Relaxed structures from a DFT study of Pd on W's site at the 1/2⟨111⟩ screw dislocation in W (Im-3m)

They can include metastable forms and reference structures, such as a clean host or a free molecule. Learned potentials proposed many of the starting structures, and made any amorphous part.

The defect in the dipole's cell (PdW692), relaxed in PBEsol with the first 510 atoms held:
693
Lattice="27.0911 -24.573 1.3645 27.0911 24.573 -1.3645 0 0 8.1959" pbc="T T T"
W 27.739 21.22 -1.048
W 14.846 12.286 -0.56
W 38.057 12.286 -0.622
W 18.725 10.058 -0.394
W 18.725 14.513 -0.394
W 34.188 14.516 -0.444
W 18.73 5.598 -0.292
W 22.596 7.825 -0.271
W 30.321 7.82 -0.297
W 26.46 10.053 -0.285
W 22.595 12.285 -0.315
W 30.324 12.285 -0.341
W 26.46 14.517 -0.285
W 22.596 16.746 -0.27
W 30.321 16.75 -0.297
W 26.457 5.587 -0.202
W 26.457 18.983 -0.201
W 30.312 21.222 -0.164
W 18.73 1.13 -0.056
W 9.648 3.382 -0.082
W 22.593 3.359 -0.137
W 26.447 1.117 -0.048
W 26.448 23.455 -0.047
W 9.663 7.834 0.073
W 18.719 -3.354 0.215
W 14.889 -1.138 0.218
W 13.558 5.616 0.33
W 13.552 10.061 0.293
W 4.501 -1.111 0.377
W 50.966 -1.122 0.412
W 36.767 14.515 0.355
W 14.84 -5.6 0.491
W 8.349 1.134 0.536
W 17.436 7.83 0.506
W 17.432 12.285 0.46
W 32.9 12.285 0.502
W 32.897 16.749 0.546
W 38.052 -10.062 0.614
W 4.494 3.365 0.618
W 21.306 10.056 0.584
W 29.036 10.053 0.603
W 25.172 12.285 0.616
W 21.306 14.514 0.584
W 29.035 14.518 0.603
W 13.577 1.143 0.677
W 17.444 3.369 0.681
W 21.307 5.595 0.679
W 29.031 5.586 0.688
W 25.172 7.822 0.658
W 25.172 16.748 0.659
W 21.307 18.976 0.68
W 29.031 18.985 0.689
W 10.966 -7.831 0.756
W 10.956 -3.378 0.835
W 25.167 3.355 0.781
W 25.166 21.217 0.783
W 21.302 1.125 0.865
W 8.365 5.604 0.854
W 7.092 -5.594 1.009
W 29.011 -3.359 1.044
W 17.446 -1.116 1.026
W 25.157 -1.118 0.955
W 25.147 -18.984 1.107
W 25.147 -5.588 1.108
W 21.292 -3.351 1.072
W 12.257 3.415 1.137
W 12.257 7.837 1.137
W 32.874 -18.973 1.198
W 21.283 -16.751 1.203
W 29.008 -16.746 1.177
W 25.144 -14.517 1.191
W 21.28 -12.286 1.248
W 29.009 -12.286 1.222
W 25.144 -10.054 1.192
W 21.283 -7.821 1.204
W 29.009 -7.825 1.177
W 49.684 -3.36 1.23
W 7.067 -1.116 1.246
W 32.879 -14.514 1.3
W 32.879 -10.059 1.301
W 17.422 -5.593 1.263
W 16.141 10.059 1.327
W 35.477 12.286 1.317
W 16.141 14.512 1.328
W 17.416 -10.056 1.35
W 13.556 -3.378 1.437
W 3.211 1.126 1.408
W 16.149 5.603 1.419
W 35.476 16.746 1.351
W 13.547 -12.287 1.528
W 36.758 -12.287 1.467
W 13.547 -7.831 1.515
W 20.017 7.828 1.501
W 23.884 10.054 1.53
W 31.611 10.053 1.461
W 20.015 12.285 1.454
W 27.748 12.285 1.518
W 23.884 14.516 1.531
W 31.611 14.518 1.461
W 20.017 16.743 1.502
W 10.935 1.141 1.594
W 7.069 3.37 1.591
W 23.882 5.591 1.617
W 27.747 7.82 1.56
W 27.747 16.75 1.561
W 23.882 18.98 1.618
W 31.605 18.983 1.552
W 40.643 -10.062 1.658
W 16.163 1.133 1.737
W 20.019 3.365 1.655
W 27.739 3.351 1.683
W 27.739 21.22 1.684
W 9.673 -5.6 1.781
W 23.876 1.121 1.778
W 27.728 -23.452 1.859
W 20.012 -1.111 1.896
W 27.729 -1.121 1.861
W 10.956 5.617 1.943
W 23.865 -21.221 1.955
W 27.721 -18.98 2.021
W 27.722 -5.591 2.021
W 23.865 -3.352 1.955
W 23.857 -16.751 2.078
W 31.587 -16.744 2.137
W 27.72 -14.516 2.108
W 23.856 -12.286 2.12
W 27.72 -10.055 2.108
W 23.857 -7.821 2.079
W 31.587 -7.828 2.138
W 19.999 -5.588 2.088
W 5.793 -3.355 2.058
W 16.145 -3.365 2.138
W 9.624 -1.138 2.056
W 38.057 12.286 2.11
W 19.993 -14.518 2.177
W 31.589 -12.286 2.185
W 19.993 -10.054 2.177
W 1.929 -1.114 2.218
W 14.85 7.834 2.201
W 14.846 12.286 2.172
W 35.463 -14.513 2.311
W 16.127 -12.286 2.321
W 35.463 -10.06 2.311
W 16.128 -7.826 2.288
W 5.783 1.13 2.329
W 52.247 1.117 2.321
W 18.725 10.058 2.338
W 18.725 14.513 2.338
W 34.188 14.516 2.288
W 14.865 3.382 2.354
W 18.73 5.598 2.44
W 30.321 7.82 2.435
W 26.46 10.053 2.447
W 22.595 12.285 2.417
W 30.324 12.285 2.391
W 26.46 14.517 2.447
W 30.321 16.75 2.435
W 39.348 -12.287 2.501
W 12.256 -10.059 2.502
W 12.257 -5.603 2.502
W 12.258 -1.144 2.499
W 26.457 5.587 2.53
W 22.596 7.825 2.461
W 22.596 16.746 2.462
W 26.457 18.983 2.531
W 9.648 3.382 2.65
W 22.593 3.359 2.595
W 30.312 21.222 2.568
W 18.73 1.13 2.676
W 26.447 1.117 2.684
W 26.448 23.455 2.685
W 22.584 -1.114 2.787
W 9.663 7.834 2.805
W 26.437 -21.217 2.856
W 8.368 -3.366 2.867
W 18.719 -3.354 2.947
W 26.438 -3.355 2.857
W 22.573 -18.986 2.95
W 30.297 -18.976 2.959
W 26.432 -16.749 2.979
W 22.568 -14.518 3.035
W 26.432 -12.285 3.023
W 22.568 -10.053 3.035
W 26.432 -7.823 2.98
W 22.573 -5.587 2.95
W 30.297 -5.596 2.959
W 14.889 -1.138 2.95
W 13.552 10.061 3.025
W 34.168 -16.743 3.132
W 30.298 -14.515 3.054
W 18.704 -12.286 3.137
W 30.298 -10.057 3.055
W 18.707 -7.823 3.093
W 4.501 -1.111 3.109
W 50.966 -1.122 3.144
W 13.558 5.616 3.062
W 36.767 14.515 3.087
W 34.172 -12.286 3.178
W 14.84 -5.6 3.223
W 17.436 7.83 3.238
W 17.432 12.285 3.192
W 32.9 12.285 3.234
W 38.052 -14.512 3.345
W 14.837 -10.058 3.283
W 38.052 -10.062 3.346
W 8.349 1.134 3.268
W 21.306 10.056 3.316
W 29.036 10.053 3.335
W 25.172 12.285 3.348
W 21.306 14.514 3.316
W 29.035 14.518 3.335
W 32.897 16.749 3.278
W 13.577 1.143 3.409
W 4.494 3.365 3.35
W 17.444 3.369 3.413
W 21.307 5.595 3.411
W 29.031 5.586 3.42
W 25.172 7.822 3.39
W 25.172 16.748 3.391
W 21.307 18.976 3.412
W 29.031 18.985 3.421
W 10.966 -7.831 3.488
W 25.167 3.355 3.513
W 25.166 21.217 3.515
W 10.956 -3.378 3.567
W 21.302 1.125 3.597
W 8.365 5.604 3.586
W 7.092 -5.594 3.741
W 25.157 -1.118 3.687
W 29.011 -21.213 3.774
W 25.147 -18.984 3.839
W 25.147 -5.588 3.84
W 21.292 -3.351 3.804
W 29.011 -3.359 3.776
W 17.446 -1.116 3.758
W 32.874 -18.973 3.93
W 21.283 -16.751 3.935
W 29.008 -16.746 3.909
W 25.144 -14.517 3.923
W 25.144 -10.054 3.924
W 21.283 -7.821 3.936
W 29.009 -7.825 3.909
W 12.257 3.415 3.869
W 12.257 7.837 3.869
W 32.879 -14.514 4.032
W 21.28 -12.286 3.98
W 29.009 -12.286 3.954
W 32.879 -10.059 4.033
W 17.422 -5.593 3.995
W 49.684 -3.36 3.962
W 7.067 -1.116 3.978
W 35.477 12.286 4.049
W 17.416 -10.056 4.082
W 3.211 1.126 4.14
W 16.141 10.059 4.059
W 16.141 14.512 4.06
W 35.476 16.746 4.083
W 36.758 -12.287 4.199
W 13.547 -7.831 4.247
W 13.556 -3.378 4.169
W 16.149 5.603 4.151
W 20.017 7.828 4.233
W 31.611 10.053 4.193
W 20.015 12.285 4.186
W 31.611 14.518 4.193
W 20.017 16.743 4.234
W 13.547 -12.287 4.26
W 10.935 1.141 4.326
W 7.069 3.37 4.323
W 23.882 5.591 4.349
W 27.747 7.82 4.292
W 23.884 10.054 4.262
W 27.748 12.285 4.25
W 23.884 14.516 4.263
W 27.747 16.75 4.293
W 31.605 18.983 4.283
W 40.643 -10.062 4.39
W 20.019 3.365 4.387
W 27.739 3.351 4.415
W 23.882 18.98 4.35
W 27.739 21.22 4.416
W 9.673 -5.6 4.513
W 16.163 1.133 4.469
W 23.876 1.121 4.51
W 27.728 -23.452 4.591
W 20.012 -1.111 4.628
W 27.729 -1.121 4.593
W 23.865 -21.221 4.687
W 23.865 -3.352 4.687
W 10.956 5.617 4.675
W 27.721 -18.98 4.753
W 23.857 -16.751 4.81
W 27.72 -14.516 4.84
W 27.72 -10.055 4.84
W 23.857 -7.821 4.811
W 19.999 -5.588 4.82
W 27.722 -5.591 4.753
W 5.793 -3.355 4.79
W 9.624 -1.138 4.788
W 38.057 12.286 4.842
W 31.587 -16.744 4.869
W 19.993 -14.518 4.909
W 23.856 -12.286 4.852
W 31.589 -12.286 4.917
W 19.993 -10.054 4.909
W 31.587 -7.828 4.87
W 16.145 -3.365 4.87
W 14.85 7.834 4.933
W 14.846 12.286 4.904
W 35.463 -14.513 5.043
W 35.463 -10.06 5.043
W 16.128 -7.827 5.02
W 1.929 -1.114 4.95
W 34.188 14.516 5.02
W 16.127 -12.286 5.053
W 5.783 1.13 5.061
W 52.247 1.117 5.053
W 14.865 3.382 5.086
W 18.725 10.058 5.07
W 22.595 12.285 5.149
W 30.324 12.285 5.123
W 18.725 14.513 5.07
W 39.348 -12.287 5.233
W 12.256 -10.059 5.234
W 12.257 -5.603 5.234
W 12.258 -1.144 5.231
W 18.73 5.598 5.172
W 22.596 7.825 5.193
W 30.321 7.82 5.167
W 26.46 10.053 5.179
W 26.46 14.517 5.179
W 22.596 16.746 5.194
W 30.321 16.75 5.167
W 22.593 3.359 5.327
W 26.457 5.587 5.262
W 26.457 18.983 5.263
W 30.312 21.222 5.3
W 18.73 1.13 5.408
W 26.447 1.117 5.416
W 9.648 3.382 5.382
W 26.448 23.455 5.417
W 22.584 -1.114 5.519
W 9.663 7.834 5.537
W 26.437 -21.217 5.588
W 8.368 -3.366 5.599
W 26.438 -3.355 5.589
W 22.573 -18.986 5.682
W 30.297 -18.976 5.691
W 26.432 -16.749 5.711
W 26.432 -7.823 5.712
W 22.573 -5.587 5.682
W 30.297 -5.596 5.691
W 18.719 -3.354 5.679
W 14.889 -1.138 5.682
W 22.568 -14.518 5.767
W 30.298 -14.515 5.786
W 26.432 -12.285 5.755
W 22.568 -10.053 5.767
W 30.298 -10.057 5.786
W 18.707 -7.823 5.825
W 4.501 -1.111 5.841
W 13.558 5.616 5.794
W 13.552 10.061 5.757
W 36.767 14.515 5.819
W 34.168 -16.743 5.864
W 18.704 -12.286 5.869
W 34.172 -12.286 5.91
W 50.966 -1.122 5.876
W 17.432 12.285 5.924
W 14.837 -10.058 6.015
W 14.84 -5.6 5.955
W 8.349 1.134 6
W 17.436 7.83 5.97
W 21.306 10.056 6.048
W 32.9 12.285 5.966
W 21.306 14.514 6.048
W 32.897 16.749 6.01
W 38.052 -14.512 6.077
W 38.052 -10.062 6.078
W 13.577 1.143 6.141
W 4.494 3.365 6.082
W 17.444 3.369 6.145
W 21.307 5.595 6.143
W 25.172 7.822 6.122
W 29.036 10.053 6.067
W 25.172 12.285 6.08
W 29.035 14.518 6.067
W 25.172 16.748 6.123
W 21.307 18.976 6.144
W 10.966 -7.831 6.22
W 25.167 3.355 6.245
W 29.031 5.586 6.152
W 29.031 18.985 6.153
W 25.166 21.217 6.247
W 10.956 -3.378 6.299
W 21.302 1.125 6.329
W 8.365 5.604 6.318
W 25.157 -1.118 6.419
W 29.011 -21.213 6.506
W 7.092 -5.594 6.473
W 21.292 -3.351 6.536
W 29.011 -3.359 6.508
W 17.446 -1.116 6.49
W 25.147 -18.984 6.571
W 29.008 -16.746 6.641
W 29.009 -7.825 6.641
W 25.147 -5.588 6.572
W 12.257 3.415 6.601
W 12.257 7.837 6.601
W 32.874 -18.973 6.662
W 21.283 -16.751 6.667
W 25.144 -14.517 6.655
W 21.28 -12.286 6.712
W 29.009 -12.286 6.686
W 25.144 -10.054 6.655
W 21.283 -7.821 6.668
W 17.422 -5.593 6.727
W 49.684 -3.36 6.693
W 7.067 -1.116 6.71
W 32.879 -14.514 6.764
W 17.416 -10.056 6.814
W 32.879 -10.059 6.765
W 16.141 10.059 6.791
W 35.477 12.286 6.781
W 16.141 14.512 6.792
W 35.476 16.746 6.815
W 36.758 -12.287 6.931
W 13.556 -3.378 6.901
W 3.211 1.126 6.872
W 16.149 5.603 6.883
W 31.611 10.053 6.925
W 20.015 12.285 6.918
W 31.611 14.518 6.926
W 13.547 -12.287 6.992
W 13.547 -7.831 6.979
W 20.017 7.828 6.965
W 27.747 7.82 7.024
W 23.884 10.054 6.994
W 27.748 12.285 6.982
W 23.884 14.516 6.995
W 20.017 16.743 6.966
W 27.747 16.75 7.025
W 31.605 18.983 7.016
W 40.643 -10.062 7.122
W 10.935 1.141 7.058
W 7.069 3.37 7.055
W 20.019 3.365 7.119
W 27.739 3.351 7.147
W 23.882 5.591 7.081
W 23.882 18.98 7.082
W 9.673 -5.6 7.245
W 16.163 1.133 7.201
W 23.876 1.121 7.242
W 27.728 -23.452 7.323
W 27.729 -1.121 7.325
W 23.865 -21.221 7.419
W 23.865 -3.352 7.419
W 20.012 -1.111 7.36
W 10.956 5.617 7.407
W 27.721 -18.98 7.485
W 23.857 -16.751 7.542
W 23.857 -7.821 7.543
W 27.722 -5.591 7.485
W 5.793 -3.355 7.522
W 9.624 -1.138 7.52
W 31.587 -16.744 7.601
W 19.993 -14.518 7.641
W 27.72 -14.516 7.572
W 23.856 -12.286 7.584
W 31.589 -12.286 7.649
W 19.993 -10.054 7.641
W 27.72 -10.055 7.572
W 31.587 -7.828 7.602
W 19.999 -5.588 7.552
W 16.145 -3.365 7.602
W 1.929 -1.114 7.682
W 14.85 7.834 7.665
W 35.463 -14.513 7.775
W 16.127 -12.286 7.785
W 35.463 -10.06 7.775
W 16.128 -7.827 7.752
W 5.783 1.13 7.793
W 52.247 1.117 7.785
W 14.865 3.382 7.819
W 39.348 -12.287 7.966
W 12.256 -10.059 7.966
W 12.257 -5.603 7.966
W 12.258 -1.144 7.963
W 26.437 -21.217 8.32
W 8.368 -3.366 8.331
W 26.438 -3.355 8.321
W 22.584 -1.114 8.251
W 22.573 -18.986 8.414
W 30.297 -18.976 8.423
W 26.432 -16.749 8.443
W 26.432 -7.823 8.444
W 22.573 -5.587 8.414
W 30.297 -5.596 8.423
W 22.568 -14.518 8.499
W 30.298 -14.515 8.518
W 26.432 -12.285 8.487
W 22.568 -10.053 8.499
W 30.298 -10.057 8.519
W 34.168 -16.743 8.596
W 18.704 -12.286 8.601
W 34.172 -12.286 8.642
W 18.707 -7.823 8.557
W 14.837 -10.058 8.748
W 38.052 -14.512 8.809
W 29.011 -21.213 9.238
W 34.189 10.055 -0.437
W 30.309 3.35 -0.155
W 44.512 5.587 -0.121
W 40.669 3.329 0.029
W 34.165 -3.366 0.244
W 40.635 7.818 0.157
W 47.111 -3.367 0.277
W 38.058 -1.082 0.281
W 43.261 -1.135 0.313
W 36.769 10.054 0.364
W 47.108 1.107 0.507
W 36.758 5.591 0.457
W 38.048 -5.603 0.581
W 32.897 7.822 0.557
W 32.877 3.351 0.719
W 43.249 3.351 0.719
W 47.09 5.587 0.713
W 41.938 -7.831 0.83
W 36.685 1.141 0.773
W 29.019 1.112 0.859
W 43.216 7.82 0.917
W 41.955 -3.373 0.967
W 32.875 -1.131 0.985
W 45.82 -5.602 1.064
W 39.348 10.054 1.143
W 32.878 -5.597 1.205
W 39.342 5.58 1.165
W 17.414 -14.52 1.35
W 36.755 -3.351 1.297
W 45.823 -1.135 1.277
W 36.757 -7.829 1.44
W 41.982 1.115 1.425
W 49.676 1.113 1.413
Pd 39.294 1.232 1.351
W 35.475 7.825 1.371
W 45.812 3.348 1.553
W 35.432 3.364 1.556
W 31.602 5.588 1.564
W 40.647 -5.605 1.688
W 31.587 1.109 1.761
W 41.92 5.572 1.845
W 44.525 -7.831 1.866
W 35.444 -1.126 1.939
W 41.926 10.053 1.919
W 31.587 -3.365 1.992
W 44.535 -3.37 2.021
W 40.65 -1.101 1.968
W 38.058 7.82 2.142
W 35.461 -5.596 2.227
W 48.397 -1.129 2.218
W 44.54 1.105 2.336
W 37.973 3.376 2.321
W 34.189 10.054 2.295
W 48.383 3.35 2.427
W 34.176 5.592 2.404
W 39.347 -7.833 2.5
W 39.357 -3.387 2.5
W 30.309 3.35 2.577
W 44.509 5.588 2.61
W 34.143 1.113 2.656
W 43.237 -5.602 2.77
W 30.302 -1.128 2.784
W 40.613 3.326 2.785
W 40.636 7.819 2.887
W 34.166 -3.365 2.972
W 47.11 -3.368 3.008
W 38.042 -1.119 3.018
W 43.247 -1.137 3.033
W 18.705 -16.753 3.087
W 34.17 -7.828 3.136
W 36.768 10.056 3.096
W 47.106 1.108 3.237
W 36.75 5.606 3.195
W 38.05 -5.602 3.309
W 32.896 7.824 3.29
W 47.089 5.587 3.444
W 36.682 1.128 3.504
W 32.876 3.351 3.454
W 43.237 3.355 3.453
W 41.939 -7.833 3.562
W 29.019 1.112 3.591
W 43.215 7.818 3.648
W 41.954 -3.373 3.693
W 32.873 -1.132 3.718
W 45.82 -5.602 3.796
W 32.877 -5.598 3.937
W 39.344 5.585 3.895
W 39.348 10.054 3.874
W 36.744 -3.372 4.03
W 45.828 -1.136 4.007
W 17.414 -14.519 4.081
W 49.676 1.113 4.145
W 39.274 1.16 4.108
W 35.476 7.825 4.104
W 36.757 -7.83 4.172
W 41.986 1.121 4.184
W 35.442 3.361 4.292
W 45.811 3.35 4.283
W 31.603 5.588 4.296
W 40.649 -5.611 4.422
W 31.587 1.109 4.495
W 44.525 -7.831 4.598
W 41.926 5.583 4.572
W 31.587 -3.366 4.724
W 35.44 -1.137 4.677
W 40.672 -1.133 4.686
W 41.926 10.053 4.651
W 44.536 -3.372 4.751
W 48.395 -1.129 4.95
W 38.058 7.825 4.876
W 35.461 -5.598 4.96
W 38.03 3.367 5.03
W 34.189 10.055 5.027
W 44.549 1.104 5.061
W 34.177 5.594 5.138
W 39.347 -7.834 5.233
W 39.351 -3.4 5.229
W 48.383 3.35 5.158
W 30.31 3.35 5.31
W 44.513 5.589 5.342
W 34.159 1.109 5.389
W 43.237 -5.605 5.502
W 30.302 -1.128 5.516
W 40.664 3.365 5.524
W 40.637 7.821 5.618
W 34.167 -3.368 5.708
W 47.112 -3.368 5.74
W 38.028 -1.147 5.734
W 18.705 -16.751 5.819
W 43.271 -1.149 5.763
W 36.77 10.054 5.828
W 34.171 -7.828 5.868
W 36.763 5.586 5.928
W 38.049 -5.608 6.041
W 47.108 1.108 5.969
W 32.897 7.823 6.021
W 36.728 1.126 6.239
W 32.881 3.35 6.185
W 43.248 3.355 6.183
W 47.09 5.588 6.176
W 41.939 -7.833 6.294
W 29.019 1.112 6.324
W 41.959 -3.383 6.425
W 32.873 -1.133 6.45
W 43.216 7.82 6.381
W 45.82 -5.602 6.528
W 39.349 5.583 6.631
W 39.349 10.054 6.608
W 32.877 -5.598 6.67
W 45.827 -1.135 6.741
W 17.414 -14.519 6.813
W 36.748 -3.369 6.769
W 39.335 1.102 6.812
W 35.477 7.824 6.835
W 36.756 -7.831 6.904
W 42.018 1.102 6.907
W 49.676 1.113 6.877
W 45.817 3.349 7.015
W 35.452 3.36 7.018
W 31.603 5.587 7.028
W 40.646 -5.608 7.155
W 31.588 1.108 7.226
W 44.525 -7.831 7.33
W 41.935 5.596 7.31
W 40.693 -1.182 7.404
W 35.455 -1.132 7.409
W 41.927 10.054 7.383
W 31.588 -3.366 7.457
W 44.537 -3.373 7.486
W 38.059 7.82 7.606
W 35.462 -5.595 7.693
W 48.396 -1.129 7.682
W 44.552 1.105 7.796
W 38.04 3.35 7.779
W 48.384 3.35 7.891
W 34.179 5.591 7.868
W 39.346 -7.833 7.965
W 39.342 -3.395 7.961
W 34.15 1.111 8.114
W 43.237 -5.603 8.235
W 30.3 -1.128 8.248
W 18.705 -16.752 8.551
W 34.17 -7.828 8.601
